Relaxed point defects in AgZnInSe3 (Cm)

Each is one defect in a periodic cell, named by the atoms that it adds and removes. Nearby atoms may have rearranged, and its site needn't be the most stable one. Unless it was free, the lattice is the bulk crystal's, which may come from another functional.

Br in place of one Se atom (Ag8BrIn8Se23Zn8, charge -1), relaxed in r2SCAN+rVV10:
48
Lattice="2.5666 8.2635 -5.4067 2.5666 -8.2635 -5.4067 -11.2947 0 -5.3571" pbc="T T T"
In -5.414 -1.449 -12.919
In -5.413 1.408 -12.897
Se -5.943 -3.786 -11.268
Se -5.937 3.79 -11.272
Se 0.773 -2.054 -11.155
Se 0.784 2.057 -11.154
Ag -8.488 -4.034 -10.89
Ag -1.881 -1.959 -10.93
Ag -1.868 1.986 -10.937
Ag -8.481 4.01 -10.899
Ag 5.102 0.002 -10.768
Br -6.524 0.043 -10.339
Se -2.517 -3.989 -9.364
Se -2.512 4.009 -9.376
Se -2.626 0.014 -9.333
Zn -4.92 4.039 -9.053
Zn -4.925 -4.045 -9.047
Zn 2.072 -2.098 -9.036
Zn 2.067 2.096 -9.027
Zn -4.898 0.013 -8.496
Se -5.451 -6.173 -7.915
Se -5.443 6.161 -7.913
Se 1.431 -0.002 -7.84
Se 1.375 4.099 -7.752
Se 1.379 -4.097 -7.749
Se -5.516 -2.155 -7.564
Se -5.505 2.173 -7.538
In -1.117 -0.001 -7.268
In -1.159 -4.119 -7.223
In -1.163 4.124 -7.228
In -8.085 -2.202 -7.13
In -8.079 2.203 -7.133
Se -1.679 -2.045 -5.701
Se -8.664 0 -5.739
Se -1.677 2.048 -5.705
Ag -4.264 -2.173 -5.279
Ag 1.995 -0.001 -5.319
Ag -4.255 2.193 -5.247
Se 1.833 6.044 -4.16
Se 1.832 -6.059 -4.131
Se -4.98 0.002 -4.027
Se 1.815 -2.17 -3.927
Se 1.809 2.167 -3.922
Zn -7.351 -0.006 -3.619
Zn -0.533 -2.095 -3.495
Zn -0.539 2.096 -3.495
Se -1.15 0 -2.352
In -3.684 -0.001 -1.839

Br in place of one Se atom (Ag8BrIn8Se23Zn8, charge -3), relaxed in r2SCAN+rVV10:
48
Lattice="2.5666 8.2635 -5.4067 2.5666 -8.2635 -5.4067 -11.2947 0 -5.3571" pbc="T T T"
In -5.514 -1.443 -12.739
In -5.374 1.418 -12.649
Se -5.937 -3.759 -11.294
Se -5.856 3.728 -11.265
Se 0.766 -2.047 -11.201
Se 0.831 2.063 -11.187
Ag -1.92 -1.907 -11.055
Ag -1.838 1.929 -11.023
Ag -8.47 -4.059 -10.873
Ag -8.378 4.078 -10.911
Ag 5.116 0.01 -10.793
Br -6.757 -0.063 -10.084
Se -2.478 -3.921 -9.414
Se -2.648 0.018 -9.374
Se -2.464 3.932 -9.382
Zn -4.906 -4.046 -9.088
Zn 2.115 -2.104 -9.099
Zn 2.171 2.098 -9.077
Zn -4.875 4.042 -9.035
Zn -4.922 -0.021 -8.5
Se -5.396 -6.17 -7.988
Se -5.475 6.171 -8.008
Se 1.453 -0.006 -7.899
Se 1.399 -4.089 -7.778
Se 1.414 4.077 -7.771
Se -5.495 2.167 -7.562
Se -5.502 -2.204 -7.548
In -1.14 -4.106 -7.266
In -1.106 -0.009 -7.319
In -1.118 4.122 -7.242
In -8.129 -2.224 -7.09
In -8.107 2.216 -7.1
Se -8.667 0.009 -5.796
Se -1.706 -2.052 -5.726
Se -1.681 2.046 -5.733
Ag 1.824 0.03 -5.322
Ag -4.267 2.238 -5.268
Ag -4.301 -2.215 -5.249
Se 1.859 6.061 -4.194
Se 1.93 -6.082 -4.087
Se -4.962 0.014 -4.073
Se 1.789 -2.181 -3.967
Se 1.817 2.23 -3.969
Zn -7.361 -0.009 -3.692
Zn -0.539 -2.122 -3.532
Zn -0.518 2.108 -3.535
Se -1.134 0.003 -2.392
In -3.67 0.003 -1.885

Br in place of one Se atom (Ag8BrIn8Se23Zn8, charge -2, atomic moments summing to 0.7 μB), relaxed in r2SCAN+rVV10:
48
Lattice="2.5666 8.2635 -5.4067 2.5666 -8.2635 -5.4067 -11.2947 0 -5.3571" pbc="T T T"
Ag -6.179 -0.003 -16.124
In -5.46 -1.442 -12.79
In -5.434 1.433 -12.769
Se -5.935 -3.771 -11.273
Se -5.91 3.766 -11.267
Se 0.776 -2.055 -11.175
Se 0.794 2.058 -11.169
Ag -1.896 -1.933 -10.982
Ag -1.874 1.96 -10.979
Ag -8.474 -4.037 -10.883
Ag -8.446 4.029 -10.897
Br -6.662 0.009 -10.178
Se -2.5 -3.951 -9.378
Se -2.499 3.973 -9.377
Se -2.635 0.014 -9.342
Zn -4.918 -4.049 -9.057
Zn 2.105 -2.101 -9.069
Zn 2.113 2.099 -9.056
Zn -4.913 4.044 -9.039
Zn -4.91 0.001 -8.489
Se -5.455 6.17 -7.951
Se -5.44 -6.168 -7.949
Se 1.435 -0.004 -7.872
Se 1.39 -4.091 -7.764
Se 1.391 4.091 -7.762
Se -5.508 -2.177 -7.551
Se -5.501 2.175 -7.536
In -1.11 -0.001 -7.286
In -1.146 -4.116 -7.239
In -1.145 4.119 -7.237
In -8.099 -2.208 -7.101
In -8.096 2.207 -7.103
Se -8.663 0 -5.756
Se -1.686 -2.046 -5.711
Se -1.678 2.046 -5.712
Ag -4.276 -2.197 -5.262
Ag 1.901 0.002 -5.327
Ag -4.262 2.221 -5.245
Se 1.859 6.05 -4.157
Se 1.868 -6.067 -4.132
Se -4.974 0.007 -4.047
Se 1.806 -2.18 -3.933
Se 1.809 2.185 -3.935
Zn -7.356 -0.001 -3.637
Zn -0.534 -2.101 -3.506
Zn -0.529 2.1 -3.505
Se -1.142 0.001 -2.359
In -3.677 0 -1.86

Br in place of one Se atom (Ag8BrIn8Se23Zn8, atomic moments summing to 0.7 μB), relaxed in r2SCAN+rVV10:
48
Lattice="2.5666 8.2635 -5.4067 2.5666 -8.2635 -5.4067 -11.2947 0 -5.3571" pbc="T T T"
Zn -2.55 -0.009 -14.419
In -5.483 -2.066 -12.605
In -5.477 2.05 -12.606
Se -6.029 -4.16 -11.117
Se 0.852 -2.113 -11.051
Se -6.074 -0.007 -11.09
Se -6.025 4.143 -11.116
Se 0.848 2.114 -11.038
Ag -8.632 -4.192 -10.804
Ag -1.752 -2.134 -10.786
Ag -8.703 -0.006 -10.787
Ag 5.029 -0.001 -10.814
Ag -1.759 2.112 -10.78
Ag -8.626 4.19 -10.796
Se 4.418 -2.078 -9.37
Se -2.482 -0.012 -9.409
Se 4.421 2.076 -9.37
Se -2.501 -4.175 -9.309
Se -2.496 4.162 -9.312
Zn -4.873 -4.162 -8.937
Zn 2.054 -2.102 -8.919
Zn -4.829 -0.006 -8.949
Zn 2.059 2.099 -8.91
Zn -4.869 4.154 -8.938
Se -5.508 -2.075 -7.785
Se 1.443 -0.004 -7.765
Se -5.503 2.064 -7.785
Se -5.495 -6.222 -7.73
Se 1.444 -4.176 -7.745
Se 1.448 4.172 -7.738
Se -5.5 6.208 -7.728
In -1.093 -0.004 -7.272
In -8.041 2.052 -7.251
In -1.085 -4.166 -7.172
In -8.045 -2.068 -7.25
In -1.081 4.156 -7.175
Se -8.774 -0.007 -5.788
Se -1.645 -2.045 -5.722
Se -1.642 2.038 -5.721
Ag -4.21 -2.324 -5.564
Ag -4.204 2.317 -5.562
Br -5.325 -0.006 -4.36
Se 1.903 -2.111 -4.047
Se 1.906 2.102 -4.049
Zn -0.443 -2.052 -3.539
Zn -0.439 2.043 -3.537
Se -1.068 -0.005 -2.395
In -3.706 0.007 -1.872

Br in place of one Se atom (Ag16BrIn16Se47Zn16, charge +1), relaxed in r2SCAN+rVV10:
96
Lattice="5.1332 8.2635 -10.8133 -5.1332 8.2635 10.8133 11.2947 8.2635 5.3571" pbc="T T T"
Se 8.367 10.332 -7.787
In 5.809 10.327 -7.255
Se 5.246 12.398 -5.753
Se 12.171 14.464 -5.768
Se 5.245 8.262 -5.745
Ag 2.616 8.263 -5.429
Se 8.806 12.409 -4.017
Zn 6.44 8.263 -3.565
Zn 6.442 12.385 -3.578
Zn 13.383 14.462 -3.597
Se 5.806 6.195 -2.388
Se 5.806 10.33 -2.389
Se 12.732 12.403 -2.413
Se 5.779 14.469 -2.419
Se 12.745 16.526 -2.421
In 3.272 6.206 -1.851
In 3.273 10.319 -1.85
In 10.194 12.386 -1.88
In 3.244 14.43 -1.87
In 10.21 16.526 -1.901
Se 9.6 10.33 -0.366
Se 9.636 14.471 -0.367
Se 2.692 16.525 -0.374
Se 9.637 18.581 -0.366
Se 2.673 4.14 -0.341
Se 2.683 8.263 -0.336
Se 2.672 12.385 -0.341
Ag 7.052 14.25 -0.193
Ag 0.049 4.131 -0.017
Ag 0.06 8.263 -0.02
Ag 6.974 10.348 -0.039
Ag 0.049 12.394 -0.017
Se 6.247 8.262 1.38
Se 6.225 12.426 1.412
Se 13.185 14.461 1.364
Se 13.186 18.591 1.364
Br 6.251 16.526 1.515
Zn 3.856 4.135 1.831
Zn 3.886 8.263 1.838
Zn 10.802 10.321 1.805
Zn 3.856 12.39 1.831
Zn 10.832 14.427 1.806
Zn 3.683 16.525 1.848
Zn 10.832 18.626 1.807
Se 3.235 6.197 3.014
Se 10.165 8.263 2.99
Se 3.235 10.328 3.013
Se 10.176 12.385 2.992
Se 3.235 14.455 3.028
Se 10.211 16.526 2.954
Se 10.177 20.667 2.992
In 0.695 6.199 3.545
In 7.626 8.263 3.525
In 0.695 10.326 3.545
In 7.648 12.367 3.529
In 7.648 20.686 3.529
In 0.675 14.46 3.559
In 7.783 16.527 3.75
Se 7.038 10.325 5.045
Se 0.106 8.262 5.053
Se 0.112 12.39 5.061
Se 7.019 14.43 5.056
Se 7.019 18.624 5.056
Ag -2.515 4.131 5.388
Ag 4.412 6.206 5.358
Ag -2.519 8.263 5.384
Ag 4.411 10.32 5.358
Ag -2.515 12.394 5.389
Ag 4.393 14.461 5.387
Ag 4.392 18.591 5.384
Se 3.667 8.262 6.791
Se 10.613 10.324 6.763
Se 3.673 12.379 6.797
Se 10.6 14.462 6.762
Se 3.669 16.526 6.804
Se 10.6 18.59 6.763
Se 10.613 22.728 6.763
Zn 1.306 8.262 7.222
Zn 8.25 10.327 7.217
Zn 1.309 12.402 7.237
Zn 8.247 14.454 7.241
Zn 8.246 18.599 7.242
Se 0.646 10.318 8.396
Se 7.599 12.386 8.399
Se 7.595 16.526 8.395
In -1.889 10.357 8.945
In 5.062 12.403 8.933
In 5.058 16.526 8.941
Se 4.467 14.459 10.447
Ag 1.921 10.54 10.62
Ag -5.077 8.263 10.784
Ag 1.841 14.44 10.774
Se 1.092 12.362 12.225
Se 8.028 14.461 12.163
Se 8.028 18.59 12.165
Zn 5.669 14.469 12.618
